Relaxed structures from a DFT study of these cases:
- bulk polar (Pca21) Hf0.5Zr0.5O2; ordered alloy, stress-free
- bulk hcp Ru; stress-free
- a shorted capacitor of polar (Pca21) Hf0.5Zr0.5O2 (111) between Ru(0001) electrodes; 6 cation planes thick, ordered alloy, hcp Ru strained to fit the film, abrupt single-domain model

They can include metastable forms, forms that only their symmetry keeps from distorting, and reference structures, such as a clean host or a free molecule. Many lattices were held, and may come from another functional. Learned potentials proposed many of the starting structures, and made any amorphous part.

A periodic stack of film and electrode (12 Hf, 2 N, 48 O, 42 Ru and 12 Zr atoms), relaxed in r2SCAN+rVV10 with its third lattice vector free:
116
Lattice="-3.4862 6.227 0 -7.2698 0 0 -1.6181 2.5552 30.9715" pbc="T T T"
Hf -8.941 3.234 0.156
O -3.505 2.008 0.481
O -9.026 5.399 0.914
O -6.925 2.952 0.955
O -0.636 0.413 1.697
O -4.577 3.781 1.912
O -6.799 6.237 2.059
O -1.85 3.217 2.254
Hf -3.544 2.056 2.745
O -5.462 1.186 2.756
Zr -7.273 2.108 2.887
Zr -8.66 5.293 2.988
Hf -5.156 5.362 3.078
O -6.924 4.126 3.491
O -1.753 1.223 3.8
O -3.212 5.129 3.868
O -4.098 2.557 4.62
O -8.056 5.87 4.941
O -6.819 2.133 5.054
O -5.339 5.343 5.207
O -8.953 3.319 5.652
Hf -7.006 4.16 5.725
Zr -3.495 4.233 5.832
Zr -1.396 1.186 5.919
Hf -5.153 1.268 6.021
O -10.413 6.246 6.435
O -3.209 1.045 6.822
O -5.222 3.346 6.75
O -7.583 4.666 7.593
O -8.051 1.776 7.873
O -3.03 4.247 7.993
O -5.339 1.238 8.15
O -5.169 5.441 8.582
Hf -10.498 6.283 8.667
Zr -6.989 6.346 8.782
Zr -4.875 3.311 8.864
Hf -8.639 3.387 8.974
O -3.14 2.136 9.388
O -8.724 5.465 9.713
O -6.686 3.186 9.783
O -11.097 6.821 10.518
O -4.234 3.926 10.792
O -6.52 6.34 10.927
O -8.817 3.36 11.103
O -5.169 1.341 11.477
Hf -3.233 2.163 11.588
Zr -6.96 2.248 11.714
Zr -8.358 5.399 11.832
Hf -4.851 5.503 11.916
O -6.565 4.255 12.375
O -1.463 1.365 12.641
O -10.188 5.427 12.738
O -3.897 2.809 13.376
O -7.607 6.182 13.643
O -6.477 2.217 13.909
O -8.599 3.696 14.098
O -5.021 5.499 14.093
Zr -3.188 4.319 14.624
Hf -6.732 4.365 14.573
Zr -0.987 1.343 14.663
Hf -4.773 1.383 14.875
O -10.116 6.343 15.405
O -2.783 1.814 15.478
O -4.916 3.453 15.633
N -7.378 5.585 16.299
N -7.829 2.748 16.466
Ru -1.916 1.672 17.5
Ru -8.47 4.344 17.515
Ru -10.531 6.071 17.528
Ru -3.989 3.447 17.611
Ru -5.886 5.257 17.633
Ru -6.35 2.494 17.658
Ru -7.937 7 17.66
Ru -2.78 4.602 19.599
Ru -4.808 6.422 19.621
Ru -3.38 1.951 19.66
Ru -8.043 2.822 19.662
Ru -5.398 3.737 19.694
Ru -7.444 5.483 19.727
Ru -9.494 7.237 19.669
Ru -6.484 2.536 21.769
Ru -3.848 3.439 21.765
Ru -8.529 4.314 21.763
Ru -5.874 5.229 21.783
Ru -10.564 6.091 21.794
Ru -7.931 6.997 21.764
Ru -5.31 7.878 21.768
Ru -8.042 2.815 23.905
Ru -5.396 3.708 23.886
Ru -2.812 4.599 23.899
Ru -7.45 5.492 23.89
Ru -4.831 6.395 23.908
Ru -9.484 7.257 23.897
Ru -6.858 8.164 23.913
Ru -6.461 2.536 25.977
Ru -3.87 3.409 26.045
Ru -8.52 4.317 25.974
Ru -5.9 5.204 25.979
Ru -10.572 6.074 26.038
Ru -7.904 6.97 26.015
Ru -5.319 7.873 26.064
Ru -7.933 2.909 28.025
Ru -5.407 3.687 28.008
Ru -2.789 4.539 28.05
Ru -7.424 5.478 27.988
Ru -9.458 7.24 27.986
Ru -4.879 6.368 28.095
Ru -6.933 8.125 28.132
O -9.424 7.011 29.95
O -7.248 3.632 30.126
O -2.685 4.183 30.094
O -4.896 6.746 30.198
O -7.071 7.899 30.494
Hf -5.14 8.751 30.823
Zr -6.8 5.748 30.875
Zr -8.95 8.767 30.904

A periodic stack of film and electrode (12 Hf, 2 N, 48 O, 42 Ru and 12 Zr atoms), relaxed in r2SCAN+rVV10 with its third lattice vector free:
116
Lattice="-3.4862 6.227 0 -7.2698 0 0 0.9062 2.608 31.1171" pbc="T T T"
Hf -8.987 3.26 0.034
O -3.443 2.035 0.519
O -9.006 5.363 0.816
O -7.068 3.08 0.869
O -0.633 0.442 1.668
O -4.667 3.75 1.996
O -6.875 6.298 2.1
O -1.914 3.269 2.206
O -5.525 1.23 2.699
Hf -3.563 2.087 2.747
Zr -7.32 2.178 2.826
Zr -8.724 5.329 2.923
Hf -5.208 5.412 3.032
O -6.999 4.174 3.467
O -1.759 1.28 3.769
O -3.262 5.155 3.848
O -4.123 2.561 4.635
O -8.137 5.897 4.922
O -6.862 2.184 5.028
O -5.398 5.389 5.159
O -1.735 3.351 5.662
Hf -7.063 4.207 5.684
Zr -3.545 4.278 5.79
Zr -1.447 1.23 5.881
Hf -5.203 1.306 5.988
O -3.213 6.292 6.419
O -5.269 3.402 6.726
O -3.255 1.057 6.806
O -7.623 4.693 7.58
O -0.85 1.803 7.871
O -3.08 4.296 7.976
O -5.394 1.28 8.122
O -5.221 5.48 8.582
Hf -3.281 6.323 8.636
Zr -7.033 6.39 8.747
Zr -4.933 3.356 8.829
Hf -1.418 3.432 8.937
O -3.204 2.18 9.37
O -8.766 5.516 9.69
O -6.739 3.193 9.767
O -3.864 6.825 10.526
O -4.306 3.963 10.775
O -6.565 6.384 10.926
O -1.598 3.407 11.084
O -5.221 1.358 11.533
Hf -3.28 2.215 11.556
Zr -7.046 2.265 11.684
Zr -8.403 5.458 11.793
Hf -4.888 5.536 11.919
O -6.638 4.285 12.36
O -1.539 1.408 12.643
O -2.941 5.395 12.74
O -3.954 2.86 13.337
O -7.703 6.086 13.736
O -6.625 2.25 13.843
O -5.063 5.564 14.114
O -1.393 3.585 14.402
Hf -6.761 4.326 14.525
Zr -1.101 1.363 14.733
Zr -3.271 4.338 14.668
Hf -4.921 1.433 14.755
O -2.78 6.419 15.327
O -3.002 1.724 15.432
O -5.08 3.451 15.474
Ru -9.474 6.674 17.395
Ru -0.654 2.355 17.508
Ru -5.314 3.249 17.495
Ru -2.632 4.088 17.549
Ru -7.374 4.957 17.48
Ru -4.724 5.849 17.512
Ru -6.675 7.637 17.457
Ru -4.835 1.68 19.471
Ru -1.617 5.26 19.547
Ru -6.282 6.133 19.524
Ru -3.657 7.041 19.526
Ru -2.203 2.572 19.559
Ru -6.871 3.49 19.551
Ru -4.23 4.364 19.552
Ru -0.653 2.29 21.642
Ru -5.298 3.171 21.634
Ru -2.694 4.071 21.642
Ru -7.34 4.969 21.646
Ru -4.735 5.85 21.63
Ru -9.366 6.754 21.633
Ru -6.783 7.619 21.632
Ru -6.855 3.454 23.749
Ru -2.21 2.575 23.754
Ru -4.257 4.346 23.77
Ru -1.627 5.231 23.758
Ru -6.283 6.124 23.779
Ru -3.66 7.015 23.761
Ru -8.332 7.916 23.769
Ru -6.794 7.612 25.848
Ru -0.617 2.268 25.878
Ru -5.32 3.189 25.94
Ru -2.725 4.076 25.871
Ru -7.335 4.952 25.871
Ru -4.718 5.828 25.899
Ru -2.113 6.729 25.88
Ru -2.163 2.501 27.838
Ru -1.573 5.239 27.913
Ru -6.411 6.225 27.939
Ru -8.339 7.854 27.921
Ru -6.899 3.446 27.991
Ru -3.551 7.15 27.974
Ru -4.32 4.299 28.116
N -2.589 3.935 28.991
N -4.778 6.028 28.953
O -7.218 7.209 29.7
O -0.128 4.222 30.036
O -4.757 3.812 30.439
O -2.521 6.842 30.36
Hf 0.817 2.609 30.914
O -4.686 7.968 30.928
Zr -2.968 2.672 31.031
Zr -4.292 5.826 31.109
